Relaxed structures from a DFT study of As on Ga's site at the Ga core of the 30° Shockley partial in GaAs (F-43m)

They can include metastable forms and reference structures, such as a clean host or a free molecule. Learned potentials proposed many of the starting structures, and made any amorphous part.

The defect in the perfect supercell (As289Ga287, charge +2), relaxed in r2SCAN:
576
Lattice="20.8284 -19.6372 0 20.8284 19.6372 0 0 0 16.0337" pbc="T T T"
As 20.832 -17.179 0
Ga 23.148 -16.363 0
As 16.202 -13.91 -0.001
As 23.145 -13.908 -0.001
Ga 18.516 -13.091 0
Ga 25.459 -13.093 0.001
As 11.572 -10.639 0
As 18.516 -10.637 -0.001
As 25.457 -10.636 -0.001
Ga 13.887 -9.82 0
Ga 20.828 -9.818 0
Ga 27.768 -9.824 0.007
As 13.887 -7.367 0
As 20.829 -7.364 0
Ga 9.26 -6.549 0
Ga 16.2 -6.548 0
Ga 23.14 -6.542 0
As 9.258 -4.095 0
As 16.199 -4.093 0
As 23.137 -4.089 0
As 30.061 -4.074 0.005
As 37.046 -4.073 0.016
Ga 4.637 -3.273 0
Ga 11.573 -3.279 0
Ga 18.511 -3.273 0
Ga 25.444 -3.264 0.003
As 4.632 -0.819 0
As 11.572 -0.823 0
As 18.512 -0.818 0
As 25.45 -0.813 0
As 39.349 -0.81 0.002
Ga 0.012 0.007 0
Ga 6.946 -0.005 0
Ga 13.885 -0.009 0
Ga 20.824 0.001 0
Ga 27.759 0.009 0.003
Ga 34.719 0.006 0.007
As 13.885 2.448 0.001
As 6.943 2.451 0
As 20.826 2.455 0
As 27.768 2.459 0
As 34.715 2.456 -0.001
Ga 9.256 3.26 0
Ga 16.199 3.262 0.001
Ga 23.139 3.275 0
Ga 30.082 3.275 0
Ga 37.032 3.275 0.001
As 9.253 5.72 0.002
As 16.202 5.722 0.003
As 23.142 5.729 0
As 30.086 5.727 0
Ga 11.568 6.511 0.003
Ga 18.518 6.537 0
Ga 25.457 6.547 0
Ga 32.4 6.546 0
As 11.561 8.978 0.016
As 18.521 8.996 0.002
As 25.458 9.001 0
Ga 20.838 9.817 0
Ga 27.774 9.817 0
As 13.901 12.263 0.027
As 20.835 12.273 0.003
As 27.772 12.271 0
Ga 23.153 13.094 0.001
As 23.148 15.547 0.001
Ga 18.546 16.38 0.003
Ga 30.072 -6.51 0.059
Ga 32.362 -3.271 0.059
Ga 19.677 -16.36 2.005
As 19.674 -13.908 2.004
As 26.612 -13.913 2.005
Ga 15.045 -13.091 2.004
Ga 21.988 -13.09 2.004
As 15.044 -10.638 2.003
As 21.987 -10.636 2.003
As 28.921 -10.644 2.009
Ga 10.416 -9.82 2.004
Ga 17.358 -9.819 2.004
Ga 24.299 -9.818 2.005
As 10.415 -7.367 2.005
As 17.358 -7.365 2.004
As 24.304 -7.363 2
As 31.229 -7.375 2.024
Ga 12.73 -6.549 2.004
Ga 19.67 -6.545 2.004
Ga 26.614 -6.539 2.007
Ga 33.508 -6.51 2.045
As 5.789 -4.093 2.005
As 12.729 -4.095 2.004
As 19.668 -4.09 2.004
As 26.604 -4.087 2.005
As 33.563 -4.074 2.024
Ga 8.104 -3.277 2.004
Ga 15.042 -3.277 2.004
Ga 21.979 -3.27 2.005
Ga 28.905 -3.256 2.024
Ga 35.883 -3.253 2.02
As 1.161 -0.816 2.005
As 8.101 -0.822 2.004
As 15.042 -0.822 2.005
As 21.981 -0.816 2.005
As 28.922 -0.81 2.005
As 35.876 -0.808 2.009
Ga 3.477 0 2.004
Ga 10.415 -0.007 2.004
Ga 17.355 -0.003 2.005
Ga 24.292 0.005 2.006
Ga 31.237 -0.001 2.007
Ga 38.196 0.01 2.007
As 10.414 2.45 2.005
As 3.473 2.454 2.004
As 17.356 2.453 2.006
As 24.296 2.458 2.005
As 31.244 2.451 2
As 38.189 2.46 2.005
Ga 5.787 3.268 2.005
Ga 12.728 3.26 2.005
Ga 19.669 3.271 2.005
Ga 26.609 3.277 2.005
Ga 33.557 3.275 2.005
As 12.727 5.72 2.008
As 19.671 5.727 2.006
As 26.613 5.73 2.004
As 33.558 5.727 2.003
Ga 8.096 6.534 2.007
Ga 15.037 6.541 1.998
Ga 21.986 6.545 2.005
Ga 28.928 6.546 2.004
As 15.041 9.014 2.004
As 21.987 9 2.006
As 28.929 8.999 2.004
Ga 10.4 9.802 2.02
Ga 17.364 9.814 2
Ga 24.303 9.819 2.005
As 17.344 12.271 2.004
As 24.302 12.273 2.006
Ga 19.674 13.099 1.998
Ga 26.619 13.09 2.005
As 19.678 15.55 2.008
Ga 21.998 16.369 2.005
As 20.831 -17.18 4.008
Ga 23.146 -16.364 4.008
As 16.202 -13.907 4.008
As 23.143 -13.91 4.008
Ga 18.517 -13.09 4.008
Ga 25.455 -13.095 4.009
As 11.573 -10.638 4.008
As 18.516 -10.636 4.008
As 25.453 -10.639 4.009
Ga 13.888 -9.82 4.008
Ga 20.829 -9.818 4.008
Ga 27.762 -9.821 4.013
As 13.888 -7.366 4.008
As 20.831 -7.364 4.006
As 27.764 -7.366 4.011
Ga 9.259 -6.549 4.009
Ga 16.201 -6.548 4.008
Ga 23.142 -6.543 4.006
Ga 30.065 -6.535 4.027
As 9.258 -4.095 4.008
As 16.2 -4.093 4.008
As 23.137 -4.09 4.008
As 30.078 -4.085 4.013
As 37.035 -4.084 4.014
Ga 4.635 -3.274 4.008
Ga 11.573 -3.278 4.008
Ga 18.511 -3.273 4.009
Ga 25.445 -3.267 4.011
Ga 32.384 -3.255 4.027
As 4.63 -0.82 4.008
As 11.572 -0.822 4.008
As 18.512 -0.817 4.01
As 25.452 -0.815 4.008
As 32.4 -0.809 4.011
As 39.348 -0.812 4.01
Ga 0.008 0.005 4.009
Ga 6.946 -0.005 4.008
Ga 13.885 -0.007 4.008
Ga 20.824 0.001 4.009
Ga 27.762 0.01 4.011
Ga 34.715 0.011 4.013
As 6.943 2.451 4.008
As 13.885 2.45 4.009
As 20.826 2.456 4.009
As 27.768 2.46 4.008
As 34.716 2.46 4.009
Ga 9.256 3.263 4.009
Ga 16.196 3.272 4.006
Ga 23.139 3.275 4.009
Ga 30.083 3.273 4.006
Ga 37.032 3.278 4.009
As 9.254 5.721 4.01
As 16.196 5.734 4.006
As 23.141 5.729 4.009
As 30.087 5.726 4.006
Ga 11.565 6.532 4.011
Ga 18.512 6.545 4.007
Ga 25.456 6.547 4.009
Ga 32.401 6.546 4.008
As 11.567 8.992 4.014
As 18.511 9.002 4.008
As 25.456 9.001 4.009
Ga 13.875 9.814 4.013
Ga 20.829 9.82 4.007
Ga 27.773 9.817 4.009
As 13.889 12.271 4.004
As 20.821 12.275 4.006
As 27.771 12.271 4.01
Ga 16.201 13.104 4.012
Ga 23.143 13.094 4.006
As 23.146 15.547 4.009
Ga 18.525 16.375 4.011
Ga 19.676 -16.361 6.012
As 19.673 -13.908 6.013
As 26.612 -13.913 6.012
Ga 15.045 -13.089 6.012
Ga 21.987 -13.091 6.012
As 15.045 -10.637 6.012
As 21.985 -10.637 6.013
As 28.923 -10.642 6.013
Ga 10.416 -9.821 6.012
Ga 17.359 -9.818 6.012
Ga 24.295 -9.819 6.012
Ga 31.23 -9.824 6.012
As 10.416 -7.367 6.012
As 17.36 -7.365 6.013
As 24.295 -7.364 6.013
As 31.239 -7.367 6.013
Ga 12.73 -6.549 6.012
Ga 19.674 -6.545 6.012
Ga 26.601 -6.54 6.013
Ga 33.543 -6.535 6.013
As 5.787 -4.093 6.013
As 12.729 -4.094 6.013
As 19.669 -4.091 6.013
As 26.606 -4.088 6.013
As 33.559 -4.085 6.013
Ga 8.103 -3.277 6.012
Ga 15.043 -3.277 6.013
Ga 21.979 -3.271 6.013
Ga 28.912 -3.261 6.013
Ga 35.873 -3.258 6.013
As 1.161 -0.816 6.013
As 8.101 -0.822 6.012
As 15.042 -0.821 6.013
As 21.982 -0.817 6.013
As 28.924 -0.811 6.013
As 35.875 -0.81 6.013
Ga 3.477 0 6.012
Ga 10.415 -0.007 6.012
Ga 17.353 0.001 6.013
Ga 24.293 0.004 6.013
Ga 31.234 0.012 6.013
Ga 38.192 0.009 6.013
As 10.413 2.449 6.012
As 3.473 2.454 6.013
As 17.353 2.46 6.013
As 24.297 2.457 6.013
As 31.242 2.46 6.013
As 38.189 2.459 6.013
Ga 5.787 3.268 6.012
Ga 12.726 3.264 6.012
Ga 19.668 3.274 6.012
Ga 26.61 3.278 6.013
Ga 33.557 3.279 6.012
As 12.727 5.722 6.012
As 19.668 5.731 6.012
As 26.613 5.73 6.013
As 33.559 5.73 6.012
Ga 8.095 6.538 6.012
Ga 15.038 6.542 6.012
Ga 21.983 6.548 6.012
Ga 28.929 6.543 6.012
As 15.041 9.002 6.012
As 21.982 9.003 6.012
As 28.93 8.997 6.012
Ga 17.356 9.82 6.012
Ga 24.3 9.82 6.012
As 17.355 12.275 6.012
As 24.294 12.273 6.013
Ga 19.674 13.097 6.012
Ga 26.613 13.09 6.012
As 19.676 15.549 6.013
Ga 21.993 16.369 6.013
As 20.831 -17.18 8.016
Ga 23.146 -16.364 8.016
As 16.202 -13.907 8.017
As 23.143 -13.91 8.017
Ga 18.517 -13.09 8.017
Ga 25.455 -13.095 8.016
As 11.573 -10.638 8.017
As 18.516 -10.636 8.017
As 25.453 -10.639 8.016
Ga 13.888 -9.82 8.017
Ga 20.829 -9.818 8.017
Ga 27.762 -9.821 8.012
As 13.888 -7.366 8.017
As 20.831 -7.364 8.019
As 27.764 -7.366 8.014
Ga 9.259 -6.549 8.016
Ga 16.201 -6.548 8.016
Ga 23.142 -6.543 8.018
Ga 30.065 -6.535 7.998
As 9.258 -4.095 8.016
As 16.2 -4.093 8.017
As 23.137 -4.089 8.017
As 30.078 -4.085 8.012
As 37.035 -4.084 8.011
Ga 4.634 -3.274 8.017
Ga 11.573 -3.278 8.017
Ga 18.511 -3.273 8.016
Ga 25.445 -3.267 8.014
Ga 32.384 -3.256 7.998
As 4.63 -0.82 8.017
As 11.572 -0.822 8.017
As 18.512 -0.817 8.015
As 25.452 -0.815 8.017
As 32.4 -0.81 8.014
As 39.348 -0.812 8.015
Ga 0.008 0.005 8.016
Ga 6.946 -0.005 8.017
Ga 13.885 -0.007 8.016
Ga 20.824 0.001 8.016
Ga 27.762 0.01 8.014
Ga 34.715 0.011 8.012
As 6.943 2.451 8.016
As 13.885 2.45 8.016
As 20.826 2.456 8.015
As 27.769 2.459 8.017
As 34.716 2.46 8.016
Ga 9.256 3.263 8.016
Ga 16.196 3.272 8.019
Ga 23.139 3.275 8.016
Ga 30.083 3.273 8.018
Ga 37.032 3.278 8.016
As 9.254 5.721 8.015
As 16.196 5.734 8.019
As 23.141 5.729 8.015
As 30.087 5.726 8.018
Ga 11.566 6.532 8.014
Ga 18.512 6.545 8.018
Ga 25.456 6.547 8.016
Ga 32.401 6.546 8.017
As 11.567 8.992 8.011
As 18.511 9.002 8.016
As 25.456 9.001 8.016
Ga 13.875 9.813 8.012
Ga 20.829 9.82 8.018
Ga 27.773 9.817 8.016
As 13.89 12.271 8.021
As 20.821 12.275 8.019
As 27.771 12.271 8.015
Ga 16.201 13.104 8.012
Ga 23.143 13.094 8.019
As 23.146 15.547 8.016
Ga 18.525 16.375 8.014
Ga 19.677 -16.36 10.02
As 19.674 -13.908 10.021
As 26.612 -13.913 10.02
Ga 15.045 -13.091 10.021
Ga 21.988 -13.09 10.021
As 15.044 -10.638 10.021
As 21.987 -10.636 10.022
As 28.921 -10.644 10.016
Ga 10.416 -9.82 10.021
Ga 17.358 -9.819 10.021
Ga 24.299 -9.818 10.02
As 10.415 -7.367 10.02
As 17.358 -7.365 10.021
As 24.304 -7.363 10.025
As 31.229 -7.375 10.001
Ga 12.73 -6.549 10.02
Ga 19.67 -6.545 10.021
Ga 26.614 -6.539 10.018
Ga 33.508 -6.511 9.981
As 5.789 -4.093 10.02
As 12.729 -4.095 10.021
As 19.668 -4.09 10.021
As 26.604 -4.087 10.02
As 33.563 -4.074 10.001
Ga 8.104 -3.277 10.021
Ga 15.042 -3.277 10.021
Ga 21.979 -3.27 10.02
Ga 28.906 -3.256 10.002
Ga 35.883 -3.253 10.005
As 1.161 -0.816 10.021
As 8.101 -0.822 10.021
As 15.042 -0.822 10.02
As 21.981 -0.816 10.02
As 28.922 -0.81 10.02
As 35.876 -0.808 10.016
Ga 3.477 0 10.021
Ga 10.415 -0.007 10.021
Ga 17.355 -0.003 10.02
Ga 24.292 0.005 10.019
Ga 31.237 -0.001 10.018
Ga 38.196 0.01 10.018
As 10.414 2.45 10.02
As 3.473 2.454 10.021
As 17.356 2.453 10.019
As 24.296 2.458 10.02
As 31.244 2.451 10.025
As 38.189 2.459 10.02
Ga 5.787 3.268 10.02
Ga 12.728 3.26 10.02
Ga 19.669 3.271 10.02
Ga 26.609 3.277 10.02
Ga 33.557 3.275 10.02
As 12.727 5.72 10.017
As 19.671 5.727 10.019
As 26.613 5.73 10.021
As 33.558 5.727 10.022
Ga 8.096 6.534 10.017
Ga 15.037 6.541 10.027
Ga 21.986 6.545 10.02
Ga 28.928 6.546 10.021
As 15.041 9.014 10.021
As 21.987 9.001 10.019
As 28.929 8.999 10.021
Ga 10.4 9.802 10.005
Ga 17.364 9.814 10.024
Ga 24.303 9.819 10.02
As 17.344 12.271 10.021
As 24.301 12.273 10.019
Ga 19.674 13.099 10.027
Ga 26.618 13.09 10.02
As 19.678 15.55 10.017
Ga 21.997 16.369 10.02
As 20.832 -17.179 12.025
Ga 23.148 -16.363 12.025
As 16.202 -13.91 12.025
As 23.145 -13.908 12.025
Ga 18.516 -13.091 12.025
Ga 25.459 -13.093 12.024
As 11.572 -10.639 12.025
As 18.516 -10.637 12.025
As 25.457 -10.637 12.026
Ga 13.887 -9.82 12.025
Ga 20.828 -9.818 12.025
Ga 27.768 -9.824 12.017
As 13.887 -7.367 12.025
As 20.829 -7.364 12.025
As 27.776 -7.367 12.036
Ga 9.259 -6.549 12.025
Ga 16.2 -6.548 12.025
Ga 23.14 -6.542 12.025
Ga 30.072 -6.51 11.966
As 9.258 -4.095 12.025
As 16.199 -4.093 12.025
As 23.137 -4.089 12.025
As 30.061 -4.074 12.02
As 37.046 -4.073 12.009
Ga 4.637 -3.273 12.025
Ga 11.573 -3.279 12.025
Ga 18.511 -3.273 12.025
Ga 25.444 -3.264 12.022
Ga 32.362 -3.271 11.967
As 4.632 -0.819 12.025
As 11.572 -0.823 12.025
As 18.512 -0.818 12.025
As 25.45 -0.813 12.025
As 32.405 -0.821 12.036
As 39.349 -0.81 12.023
Ga 0.012 0.007 12.025
Ga 6.946 -0.005 12.025
Ga 13.885 -0.009 12.025
Ga 20.824 0.001 12.025
Ga 27.759 0.009 12.022
Ga 34.719 0.006 12.018
As 13.885 2.448 12.024
As 6.943 2.451 12.025
As 20.826 2.455 12.024
As 27.768 2.459 12.025
As 34.715 2.455 12.026
Ga 9.256 3.26 12.025
Ga 16.199 3.262 12.024
Ga 23.139 3.274 12.025
Ga 30.082 3.275 12.025
Ga 37.032 3.275 12.024
As 9.253 5.72 12.023
As 16.202 5.722 12.022
As 23.142 5.729 12.024
As 30.086 5.727 12.025
Ga 11.568 6.511 12.022
Ga 18.518 6.537 12.025
Ga 25.457 6.547 12.025
Ga 32.4 6.546 12.025
As 11.561 8.978 12.009
As 18.521 8.996 12.023
As 25.458 9.001 12.024
Ga 13.872 9.753 12.046
Ga 20.838 9.817 12.025
Ga 27.774 9.817 12.025
As 13.901 12.262 11.998
As 20.835 12.273 12.022
As 27.772 12.271 12.025
Ga 16.258 13.127 12.046
Ga 23.153 13.094 12.024
As 23.148 15.547 12.024
Ga 18.546 16.38 12.023
Ga 19.675 -16.365 14.029
As 19.672 -13.911 14.029
As 26.618 -13.905 14.029
Ga 15.044 -13.091 14.029
Ga 21.987 -13.092 14.029
As 15.044 -10.638 14.029
As 21.986 -10.637 14.029
As 28.928 -10.625 14.029
Ga 10.416 -9.82 14.029
Ga 17.358 -9.819 14.029
Ga 24.298 -9.819 14.029
As 10.415 -7.367 14.029
As 17.358 -7.365 14.029
As 24.299 -7.364 14.029
As 31.21 -7.375 14.029
Ga 12.73 -6.549 14.029
Ga 19.67 -6.545 14.029
Ga 26.605 -6.536 14.029
As 33.554 -6.543 14.029
As 5.789 -4.093 14.029
As 12.729 -4.095 14.029
As 19.669 -4.091 14.029
As 26.602 -4.085 14.029
As 33.556 -4.055 14.03
Ga 8.104 -3.277 14.029
Ga 15.042 -3.277 14.029
Ga 21.979 -3.27 14.029
Ga 28.902 -3.254 14.029
Ga 35.941 -3.27 14.029
As 1.164 -0.813 14.029
As 8.101 -0.822 14.029
As 15.042 -0.822 14.029
As 21.981 -0.816 14.029
As 28.919 -0.808 14.029
As 35.861 -0.821 14.029
Ga 3.481 0.003 14.029
Ga 10.415 -0.009 14.029
Ga 17.355 -0.004 14.029
Ga 24.291 0.005 14.029
Ga 31.23 0.006 14.029
Ga 38.194 -0.002 14.029
As 10.413 2.448 14.029
As 3.476 2.458 14.029
As 17.356 2.453 14.029
As 24.296 2.458 14.029
As 31.242 2.455 14.029
As 38.184 2.451 14.029
Ga 5.792 3.273 14.029
Ga 12.728 3.255 14.029
Ga 19.67 3.269 14.029
Ga 26.609 3.277 14.029
Ga 33.557 3.275 14.029
As 12.728 5.715 14.029
As 19.673 5.725 14.029
As 26.613 5.729 14.029
As 33.558 5.727 14.029
Ga 8.106 6.54 14.029
Ga 15.045 6.513 14.029
Ga 21.988 6.544 14.029
Ga 28.928 6.545 14.029
As 15.061 8.98 14.029
As 21.989 8.999 14.029
As 28.929 8.999 14.029
Ga 10.436 9.752 14.029
Ga 17.378 9.804 14.029
Ga 24.305 9.819 14.029
As 17.383 12.264 14.029
As 24.302 12.273 14.029
Ga 19.704 13.101 14.029
Ga 26.619 13.09 14.029
As 19.683 15.552 14.029
Ga 22.003 16.371 14.029
As 27.776 -7.367 16.023
As 32.405 -0.821 16.023
Ga 13.872 9.753 16.012
Ga 16.257 13.127 16.012
